Relaxed structures: P63mc PbI2(0001) [4H polytype] on C2/m As2Te3(001)

5 cells of PbI2(0001) on 3 of As2Te3(001), with [1-100] along [1-10]; the film is strained by +2.9% and −5.0% in the plane and +0.9% along its normal. The learned potential PET-MAD placed the film on the substrate, for up to three pairs of terminations. DFT then relaxed up to 6 Å on each side of the interface, with the rest of the substrate held and the rest of the film rigid, and the same atoms of each slab alone.

The interface (36 As, 40 I, 20 Pb and 54 Te atoms), relaxed in r2SCAN+rVV10:
150
Lattice="2.0108 7.3267 0 -12.0649 0 0 0 0 71.68" pbc="T T F"
As -10.04 6.978 7.522
As -6.018 6.978 7.522
As -1.996 6.978 7.522
Te -8.04 2.103 8.369
Te -4.019 2.103 8.369
Te 0.003 2.103 8.369
Te -8.029 5.908 8.959
Te -4.007 5.908 8.959
Te 0.014 5.908 8.959
As -10.057 1.299 10.338
As -6.036 1.299 10.338
As -2.014 1.299 10.338
Te -10.053 3.805 11.435
Te -6.032 3.805 11.435
Te -2.01 3.805 11.435
Te -8.045 0.297 12.091
Te -4.023 0.297 12.091
Te -0.002 0.297 12.091
As -8.043 2.824 13.187
As -4.022 2.824 13.187
As 0 2.824 13.187
Te -8.043 5.442 14.647
Te -4.022 5.442 14.647
Te 0 5.442 14.647
Te -10.054 1.92 15.118
Te -6.032 1.92 15.118
Te -2.011 1.92 15.118
As -10.054 4.353 16.145
As -6.032 4.353 16.145
As -2.011 4.353 16.145
As -8.043 0.545 17.399
As -4.022 0.545 17.399
As 0 0.545 17.399
Te -8.043 2.978 18.425
Te -4.022 2.978 18.425
Te 0 2.978 18.425
Te -8.043 6.782 18.896
Te -4.022 6.782 18.896
Te 0 6.782 18.896
As -10.054 2.074 20.356
As -6.032 2.074 20.356
As -2.011 2.074 20.356
Te -10.054 4.606 21.442
Te -6.032 4.606 21.442
Te -2.011 4.606 21.442
Te -8.043 1.101 22.091
Te -4.022 1.101 22.091
Te 0 1.101 22.091
As -8.043 3.634 23.177
As -4.022 3.634 23.177
As 0 3.634 23.177
Te -8.043 6.252 24.636
Te -4.022 6.252 24.636
Te 0 6.252 24.636
Te -10.054 2.729 25.108
Te -6.032 2.729 25.108
Te -2.011 2.729 25.108
As -10.054 5.162 26.134
As -6.032 5.162 26.134
As -2.011 5.162 26.134
As -8.043 1.354 27.388
As -4.022 1.354 27.388
As 0 1.354 27.388
Te -8.043 3.788 28.415
Te -4.022 3.788 28.415
Te 0 3.788 28.415
Te -10.054 0.265 28.886
Te -6.032 0.265 28.886
Te -2.011 0.265 28.886
As -10.054 2.883 30.346
As -6.032 2.883 30.346
As -2.011 2.883 30.346
Te -10.045 5.392 31.477
Te -6.03 5.388 31.476
Te -2.001 5.393 31.477
Te -8.039 1.884 32.06
Te -4.013 1.885 32.068
Te 0.002 1.9 32.08
As -8.048 4.361 33.193
As -4.024 4.362 33.201
As -0.002 4.371 33.217
Te -8.045 7.084 34.451
Te -4.035 7.083 34.485
Te 0.003 7.093 34.559
Te -10.037 3.576 35.184
Te -6.011 3.565 35.156
Te -1.988 3.58 35.162
As -6.044 6.044 35.946
As -10.002 6.047 35.987
As -2.03 6.047 35.989
I -10.799 1.234 38.877
I -3.197 2.713 38.936
I -7.596 4.148 38.949
I 0.036 5.565 38.992
I -4.313 7.121 39.01
Pb -1.31 0.829 40.8
Pb -6.962 6.691 40.819
Pb -5.717 2.304 40.894
Pb -10.143 3.71 40.858
Pb -2.528 5.195 40.904
I -9.534 6.269 42.718
I -3.857 0.41 42.755
I -8.319 1.851 42.769
I -0.666 3.296 42.761
I -5.133 4.847 42.779
I -6.479 0.055 46.072
I -10.903 1.521 46.072
I -3.262 2.986 46.072
I -7.686 4.451 46.072
I -0.045 5.917 46.072
Pb -3.901 0.479 47.976
Pb -8.324 1.945 47.976
Pb -0.683 3.41 47.976
Pb -5.107 4.875 47.976
Pb -9.531 6.341 47.976
I -1.327 0.913 49.885
I -5.751 2.378 49.885
I -10.175 3.844 49.885
I -2.534 5.309 49.885
I -6.958 6.774 49.885
I -10.833 1.37 53.201
I -3.192 2.836 53.201
I -7.615 4.301 53.201
I 0.026 5.766 53.201
I -4.398 7.232 53.201
Pb -1.348 0.95 55.102
Pb -5.772 2.415 55.102
Pb -10.195 3.88 55.102
Pb -2.554 5.346 55.102
Pb -6.978 6.811 55.102
I -3.92 0.514 57.01
I -8.344 1.98 57.01
I -0.703 3.445 57.01
I -5.127 4.91 57.01
I -9.551 6.376 57.01
I -6.515 0.146 60.338
I -10.939 1.611 60.338
I -3.297 3.076 60.338
I -7.721 4.542 60.338
I -0.08 6.007 60.338
Pb -3.935 0.556 62.24
Pb -8.359 2.022 62.24
Pb -0.718 3.487 62.24
Pb -5.142 4.952 62.24
Pb -9.566 6.418 62.24
I -1.359 0.969 64.147
I -5.782 2.434 64.147
I -10.206 3.9 64.147
I -2.565 5.365 64.147
I -6.989 6.83 64.147

The strained slab of P63mc PbI2(0001) [4H polytype] alone (40 I and 20 Pb atoms), relaxed in r2SCAN+rVV10:
60
Lattice="2.0108 7.3267 0 -12.0649 0 0 0 0 38.4" pbc="T T F"
I -10.781 1.223 6.597
I -3.141 2.689 6.597
I -7.566 4.154 6.597
I 0.076 5.621 6.596
I -4.347 7.085 6.595
Pb -1.295 0.813 8.506
Pb -5.718 2.278 8.504
Pb -10.144 3.744 8.505
Pb -2.501 5.208 8.506
Pb -6.923 6.671 8.506
I -3.873 0.403 10.409
I -8.296 1.869 10.407
I -0.656 3.33 10.409
I -5.081 4.795 10.409
I -9.506 6.261 10.406
I -6.463 0.052 13.729
I -10.887 1.517 13.729
I -3.246 2.982 13.729
I -7.669 4.448 13.729
I -0.028 5.913 13.729
Pb -3.884 0.476 15.633
Pb -8.308 1.941 15.633
Pb -0.667 3.407 15.633
Pb -5.09 4.872 15.633
Pb -9.514 6.337 15.633
I -1.311 0.909 17.543
I -5.735 2.375 17.543
I -10.159 3.84 17.543
I -2.517 5.305 17.543
I -6.941 6.771 17.543
I -10.816 1.367 20.858
I -3.175 2.832 20.858
I -7.599 4.297 20.858
I 0.042 5.763 20.858
I -4.381 7.228 20.858
Pb -1.331 0.946 22.76
Pb -5.755 2.412 22.76
Pb -10.179 3.877 22.76
Pb -2.538 5.342 22.76
Pb -6.962 6.808 22.76
I -3.904 0.511 24.668
I -8.328 1.976 24.668
I -0.686 3.441 24.668
I -5.11 4.907 24.668
I -9.534 6.372 24.668
I -6.498 0.142 27.996
I -10.922 1.607 27.996
I -3.281 3.073 27.996
I -7.705 4.538 27.996
I -0.064 6.003 27.996
Pb -3.919 0.553 29.897
Pb -8.343 2.018 29.897
Pb -0.702 3.484 29.897
Pb -5.125 4.949 29.897
Pb -9.549 6.414 29.897
I -1.342 0.965 31.805
I -5.766 2.431 31.805
I -10.19 3.896 31.805
I -2.549 5.361 31.805
I -6.972 6.827 31.805
